Relaxed crystal structures

Hf2Zr3N6 (P-3m1), relaxed in r2SCAN:
{"group": "P-3m1", "cell": {"a": 3.35, "c": 13.729}, "sites": [["Zr", "1a", 0, 0, 0], ["N", "2d", "1/3", "2/3", 0.0973], ["Zr", "2d", "2/3", "1/3", 0.1894], ["N", "2c", 0, 0, 0.2742], ["Hf", "2d", "1/3", "2/3", 0.3961], ["N", "2d", "2/3", "1/3", 0.4366]]}

Y2Zr5N8 (R-3m), relaxed in r2SCAN:
{"group": "R-3m", "cell": {"a": 3.397, "c": 58.177}, "sites": [["Zr", "3a", 0, 0, 0], ["Zr", "6c", 0, 0, 0.3776], ["Y", "6c", 0, 0, 0.2397], ["Zr", "6c", 0, 0, 0.1421], ["N", "6c", 0, 0, 0.3107], ["N", "6c", 0, 0, 0.0644], ["N", "6c", 0, 0, 0.4464], ["N", "6c", 0, 0, 0.1819]]}

Hf4Zr9N14 (P-3m1), relaxed in r2SCAN:
{"group": "P-3m1", "cell": {"a": 3.255, "c": 35.517}, "sites": [["Zr", "1a", 0, 0, 0], ["N", "2d", "2/3", "1/3", 0.0356], ["Zr", "2d", "1/3", "2/3", 0.0752], ["N", "2d", "2/3", "1/3", 0.1161], ["Hf", "2c", 0, 0, 0.1505], ["N", "2d", "1/3", "2/3", 0.1849], ["Zr", "2d", "2/3", "1/3", 0.2256], ["N", "2d", "1/3", "2/3", 0.2648], ["Zr", "2c", 0, 0, 0.301], ["N", "2d", "2/3", "1/3", 0.3383], ["Zr", "2d", "1/3", "2/3", 0.3762], ["N", "2c", 0, 0, 0.4099], ["Hf", "2d", "2/3", "1/3", 0.4571], ["N", "2d", "1/3", "2/3", 0.4748]]}

Hf9Zr12N22 (P-3m1), relaxed in r2SCAN:
{"group": "P-3m1", "cell": {"a": 3.228, "c": 57.132}, "sites": [["Hf", "1a", 0, 0, 0], ["N", "2d", "2/3", "1/3", 0.0215], ["Zr", "2d", "1/3", "2/3", 0.0468], ["N", "2d", "2/3", "1/3", 0.0722], ["Hf", "2c", 0, 0, 0.0937], ["N", "2d", "1/3", "2/3", 0.1151], ["Zr", "2d", "2/3", "1/3", 0.1405], ["N", "2d", "1/3", "2/3", 0.1658], ["Hf", "2c", 0, 0, 0.1874], ["N", "2d", "2/3", "1/3", 0.2088], ["Zr", "2d", "1/3", "2/3", 0.2341], ["N", "2d", "2/3", "1/3", 0.2594], ["Hf", "2c", 0, 0, 0.2811], ["N", "2d", "1/3", "2/3", 0.3025], ["Zr", "2d", "2/3", "1/3", 0.3279], ["N", "2d", "1/3", "2/3", 0.3523], ["Zr", "2c", 0, 0, 0.375], ["N", "2d", "2/3", "1/3", 0.3983], ["Zr", "2d", "1/3", "2/3", 0.422], ["N", "2c", 0, 0, 0.4431], ["Hf", "2d", "2/3", "1/3", 0.4724], ["N", "2d", "1/3", "2/3", 0.4839]]}

Hf9Zr12N22 (P-3m1), relaxed in r2SCAN:
{"group": "P-3m1", "cell": {"a": 3.216, "c": 58.086}, "sites": [["Hf", "1a", 0, 0, 0], ["N", "2d", "2/3", "1/3", 0.0212], ["Zr", "2d", "1/3", "2/3", 0.0461], ["N", "2d", "2/3", "1/3", 0.0711], ["Hf", "2c", 0, 0, 0.0924], ["N", "2d", "1/3", "2/3", 0.1135], ["Zr", "2d", "2/3", "1/3", 0.1384], ["N", "2d", "1/3", "2/3", 0.1634], ["Hf", "2c", 0, 0, 0.1847], ["N", "2d", "2/3", "1/3", 0.2058], ["Zr", "2d", "1/3", "2/3", 0.2307], ["N", "2d", "2/3", "1/3", 0.2556], ["Hf", "2c", 0, 0, 0.277], ["N", "2d", "1/3", "2/3", 0.2981], ["Zr", "2d", "2/3", "1/3", 0.323], ["N", "2d", "1/3", "2/3", 0.3472], ["Zr", "2c", 0, 0, 0.3696], ["N", "2d", "2/3", "1/3", 0.3931], ["Hf", "2d", "1/3", "2/3", 0.4155], ["N", "2c", 0, 0, 0.4359], ["Zr", "2d", "2/3", "1/3", 0.465], ["N", "2d", "1/3", "2/3", 0.478]]}

Hf9Zr12N22 (P3m1), relaxed in r2SCAN:
{"group": "P3m1", "cell": {"a": 3.217, "c": 58.039}, "sites": [["Hf", "1a", 0, 0, 0], ["N", "1c", "2/3", "1/3", 0.0212], ["Zr", "1b", "1/3", "2/3", 0.0462], ["N", "1c", "2/3", "1/3", 0.0712], ["Hf", "1a", 0, 0, 0.0924], ["N", "1b", "1/3", "2/3", 0.1136], ["Zr", "1c", "2/3", "1/3", 0.1385], ["N", "1b", "1/3", "2/3", 0.1635], ["Hf", "1a", 0, 0, 0.1849], ["N", "1c", "2/3", "1/3", 0.2059], ["Zr", "1b", "1/3", "2/3", 0.2309], ["N", "1c", "2/3", "1/3", 0.2558], ["Hf", "1a", 0, 0, 0.2773], ["N", "1b", "1/3", "2/3", 0.2983], ["Zr", "1c", "2/3", "1/3", 0.3233], ["N", "1b", "1/3", "2/3", 0.3475], ["Zr", "1a", 0, 0, 0.37], ["N", "1c", "2/3", "1/3", 0.3929], ["Zr", "1b", "1/3", "2/3", 0.4161], ["N", "1a", 0, 0, 0.4373], ["Hf", "1c", "2/3", "1/3", 0.4656], ["N", "1b", "1/3", "2/3", 0.4785], ["N", "1c", "2/3", "1/3", 0.5218], ["Zr", "1b", "1/3", "2/3", 0.5344], ["N", "1a", 0, 0, 0.5639], ["Hf", "1c", "2/3", "1/3", 0.5841], ["N", "1b", "1/3", "2/3", 0.6066], ["Zr", "1a", 0, 0, 0.6301], ["N", "1c", "2/3", "1/3", 0.6525], ["Zr", "1b", "1/3", "2/3", 0.6767], ["N", "1c", "2/3", "1/3", 0.7016], ["Hf", "1a", 0, 0, 0.7228], ["N", "1b", "1/3", "2/3", 0.7442], ["Zr", "1c", "2/3", "1/3", 0.7691], ["N", "1b", "1/3", "2/3", 0.794], ["Hf", "1a", 0, 0, 0.8151], ["N", "1c", "2/3", "1/3", 0.8365], ["Zr", "1b", "1/3", "2/3", 0.8615], ["N", "1c", "2/3", "1/3", 0.8864], ["Hf", "1a", 0, 0, 0.9076], ["N", "1b", "1/3", "2/3", 0.9288], ["Zr", "1c", "2/3", "1/3", 0.9538], ["N", "1b", "1/3", "2/3", 0.9788]]}

Hf9Zr12N22 (R-3m), relaxed in r2SCAN:
{"group": "R-3m", "cell": {"a": 3.214, "c": 176.405}, "sites": [["Hf", "3a", 0, 0, 0], ["N", "6c", 0, 0, 0.3403], ["Zr", "6c", 0, 0, 0.3181], ["N", "6c", 0, 0, 0.3568], ["Hf", "6c", 0, 0, 0.0304], ["N", "6c", 0, 0, 0.296], ["Zr", "6c", 0, 0, 0.3789], ["N", "6c", 0, 0, 0.2795], ["Hf", "6c", 0, 0, 0.0608], ["N", "6c", 0, 0, 0.4011], ["Zr", "6c", 0, 0, 0.2573], ["N", "6c", 0, 0, 0.4175], ["Hf", "6c", 0, 0, 0.0913], ["N", "6c", 0, 0, 0.2351], ["Zr", "6c", 0, 0, 0.4398], ["N", "6c", 0, 0, 0.219], ["Zr", "6c", 0, 0, 0.1218], ["N", "6c", 0, 0, 0.4627], ["Zr", "6c", 0, 0, 0.1963], ["N", "6c", 0, 0, 0.1439], ["Hf", "6c", 0, 0, 0.4866], ["N", "6c", 0, 0, 0.1757]]}
